Relaxed structures from a DFT study of one Ar atom in amorphous SiOCN with 11% H (modelled as Si40O40N18C10H14)

They can include metastable forms, forms that only their symmetry keeps from distorting, and reference structures, such as a clean host or a free molecule. Many lattices were held, and may come from another functional. Learned potentials proposed many of the starting structures, and made any amorphous part.

A cell of the film with one added Ar (1 Ar, 10 C, 14 H, 18 N, 40 O and 40 Si atoms), relaxed in r2SCAN+rVV10:
123
Lattice="11.5815 -0.0167 -0.0418 -0.0167 11.3919 0.1708 -0.0417 0.1703 11.4235" pbc="T T T"
Si 0.795 3.097 0.334
Si 3.901 7.578 0.309
Si 6.073 5.607 0.465
O 5.455 7.095 0.487
Si 3.995 10.447 0.691
N 6.754 2.419 0.771
O 5.369 11.362 0.791
Si 5.264 1.574 0.988
Si 11.042 5.587 1.036
N 1.975 2.106 1.088
O 0.919 6.281 1.052
N 11.368 3.901 1.387
N 2.988 4.665 1.739
N 3.078 7.477 1.815
O 8.833 3.609 1.989
N 6.424 5.069 2.041
Si 7.228 3.529 2.065
Si 2.085 6.104 2.215
Si 2.856 2.976 2.337
N 10.286 6.412 2.323
H 9.267 6.455 2.335
Ar 0.098 9.737 2.318
N 3.688 10.139 2.34
H 6.183 8.211 2.446
Si 10.3 3.274 2.607
H 11.24 1.15 2.658
C 4.395 1.793 2.764
Si 3.798 8.498 2.951
N 10.563 1.687 3.207
C 5.516 7.839 3.237
Si 3.638 0.088 3.289
O 6.912 2.968 3.541
Si 5.995 6.003 3.45
O 1.941 3.176 3.674
Si 10.934 5.845 3.817
O 2.151 0.388 3.94
O 10.443 4.284 3.866
C 1.287 5.969 3.949
O 4.887 5.007 4.17
H 5.921 8.295 4.15
Si 5.721 2.174 4.292
N 2.852 8.468 4.345
H 7.902 7.18 4.381
O 6.415 0.742 4.626
H 8.105 5.434 4.624
C 7.38 6.253 4.635
Si 10.239 0.92 4.719
Si 1.708 4.315 4.831
O 4.316 10.747 4.782
O 8.93 11.328 4.9
O 10.197 6.495 5.093
Si 1.785 7.383 5.094
O -0.015 0.153 5.296
Si 1.585 0.129 5.454
Si 3.491 9.548 5.492
H 11.044 3.601 5.61
O 0.457 8.155 5.641
Si 4.624 4.546 5.722
Si 7.492 11.362 5.708
O 3.045 4.305 5.757
O 9.814 1.943 5.903
N 5.449 2.967 5.883
N 7.184 9.708 5.942
H 6.197 9.458 6.035
C 0.435 3.847 6.055
O 2.168 10.122 6.214
Si 10.73 7.469 6.287
H 0.853 2.906 6.449
Si 6.794 6.242 6.391
O 4.567 8.729 6.374
O 2.589 6.985 6.478
O 2.193 1.109 6.613
N 5.087 5.984 6.646
O 9.619 8.596 6.614
O 7.381 4.811 6.855
Si 4.069 7.313 7.101
Si 8.101 8.861 7.112
C 7.479 0.852 7.241
O 7.305 7.458 7.338
Si 9.213 1.703 7.395
Si 5.944 2.085 7.419
Si 0.289 4.787 7.617
O 4.558 1.323 7.842
C 11.069 6.423 7.752
O 8.965 3.176 7.927
Si 2.996 0.852 8.042
O 1.831 4.93 8.121
H 10.089 6.265 8.216
Si 7.775 4.182 8.264
O 10.482 1.184 8.383
H 0.099 6.981 8.529
O 8.2 9.73 8.497
O 11.355 3.656 8.689
N 4.077 7.968 8.678
O 3.19 10.689 8.725
O 3.892 3.852 8.843
Si 7.224 11.007 8.88
O 8.514 5.394 9.044
C 6.504 3.096 9.074
Si 2.295 3.754 9.116
O 5.736 10.316 9.084
C 1.937 1.886 9.224
Si 0.023 2.127 9.217
Si 4.276 9.582 9.309
H 3.67 7.329 9.364
Si 4.982 3.513 9.995
H 8.974 0.43 10.181
C 7.879 0.527 10.259
Si 7.508 2.354 10.587
Si 8.785 5.082 10.597
O 8.747 3.446 10.735
N 1.877 4.218 10.728
O 11.39 2.25 10.798
O 3.038 6.625 10.89
Si 2.682 1.652 11.008
N 4.294 2.261 11.017
N 4.024 9.294 11.036
N 4.882 4.833 11.059
O 10.149 5.79 11.081
O 7.511 5.785 11.263
H 7.576 11.36 11.33
Si 3.181 5.077 11.455
O 2.734 11.466 11.48

A cell of the film (10 C, 14 H, 18 N, 40 O and 40 Si atoms), relaxed in r2SCAN+rVV10:
122
Lattice="11.5815 -0.0167 -0.0418 -0.0167 11.3919 0.1708 -0.0417 0.1703 11.4235" pbc="T T T"
Si 0.802 3.096 0.303
Si 3.907 7.575 0.281
Si 6.08 5.606 0.438
O 5.461 7.093 0.462
N 6.761 2.416 0.744
Si 4.003 10.445 0.662
O 5.376 11.359 0.764
Si 5.27 1.571 0.96
Si 11.049 5.586 1.01
O 0.929 6.275 1.022
N 1.981 2.104 1.058
N 11.374 3.899 1.357
N 2.996 4.661 1.711
N 3.084 7.474 1.787
Si 7.235 3.525 2.038
O 8.84 3.601 1.965
N 6.435 5.067 2.013
Si 2.093 6.1 2.187
Si 2.862 2.972 2.308
N 10.299 6.415 2.298
H 9.28 6.463 2.31
N 3.692 10.136 2.311
H 6.188 8.21 2.42
Si 10.309 3.27 2.578
H 11.3 1.173 2.663
C 4.399 1.789 2.736
Si 3.802 8.495 2.923
N 10.579 1.683 3.179
C 5.52 7.836 3.21
Si 3.64 0.084 3.259
Si 6.003 6.001 3.422
O 6.916 2.964 3.513
O 1.945 3.171 3.644
O 10.451 4.281 3.835
Si 10.943 5.841 3.791
O 2.149 0.379 3.907
C 1.295 5.964 3.921
O 4.896 5.003 4.141
H 5.925 8.292 4.125
Si 5.725 2.17 4.265
N 2.854 8.468 4.316
H 7.908 7.18 4.354
O 6.419 0.738 4.6
H 8.113 5.433 4.596
C 7.388 6.251 4.608
Si 10.244 0.922 4.692
Si 1.715 4.311 4.802
O 4.317 10.746 4.755
O 8.935 11.33 4.872
O 10.204 6.485 5.07
Si 1.791 7.379 5.065
O -0.011 0.156 5.273
Si 1.59 0.126 5.426
Si 3.494 9.546 5.465
H 11.05 3.6 5.582
O 0.461 8.15 5.609
O 3.053 4.3 5.727
Si 4.632 4.543 5.693
Si 7.498 11.361 5.681
O 9.816 1.947 5.874
N 5.456 2.964 5.856
N 7.191 9.707 5.915
C 0.442 3.845 6.026
H 6.203 9.456 6.005
O 2.171 10.119 6.187
Si 10.737 7.464 6.261
O 4.571 8.727 6.344
H 0.858 2.903 6.42
Si 6.8 6.239 6.363
O 2.595 6.982 6.449
O 2.206 1.108 6.581
N 5.093 5.981 6.617
O 9.623 8.589 6.584
O 7.388 4.81 6.829
Si 4.075 7.31 7.071
Si 8.107 8.859 7.083
C 7.487 0.85 7.214
O 7.308 7.458 7.308
Si 9.22 1.703 7.367
Si 5.952 2.084 7.392
Si 0.299 4.786 7.588
C 11.085 6.424 7.727
O 4.568 1.321 7.816
O 8.973 3.174 7.902
Si 3.005 0.849 8.013
O 1.842 4.926 8.09
Si 7.784 4.181 8.237
H 10.11 6.271 8.204
O 10.491 1.183 8.351
H 0.127 6.983 8.493
O 8.208 9.728 8.468
N 4.087 7.966 8.649
O 11.364 3.655 8.66
O 3.2 10.685 8.695
O 3.902 3.849 8.815
Si 7.233 11.006 8.853
C 6.513 3.095 9.048
O 8.525 5.394 9.015
Si 2.305 3.751 9.086
O 5.745 10.314 9.059
C 1.946 1.884 9.194
Si 0.032 2.125 9.187
H 3.686 7.325 9.337
Si 4.285 9.579 9.281
Si 4.991 3.511 9.968
H 8.984 0.423 10.163
C 7.889 0.525 10.233
Si 7.517 2.353 10.56
Si 8.792 5.083 10.57
O 8.753 3.448 10.71
N 1.885 4.215 10.698
O 11.398 2.249 10.767
O 3.046 6.622 10.862
Si 2.69 1.65 10.978
N 4.302 2.259 10.989
N 4.89 4.831 11.031
N 4.032 9.291 11.007
O 10.154 5.793 11.056
O 7.516 5.787 11.232
H 7.58 11.36 11.303
Si 3.189 5.074 11.427
O 2.744 11.465 11.449
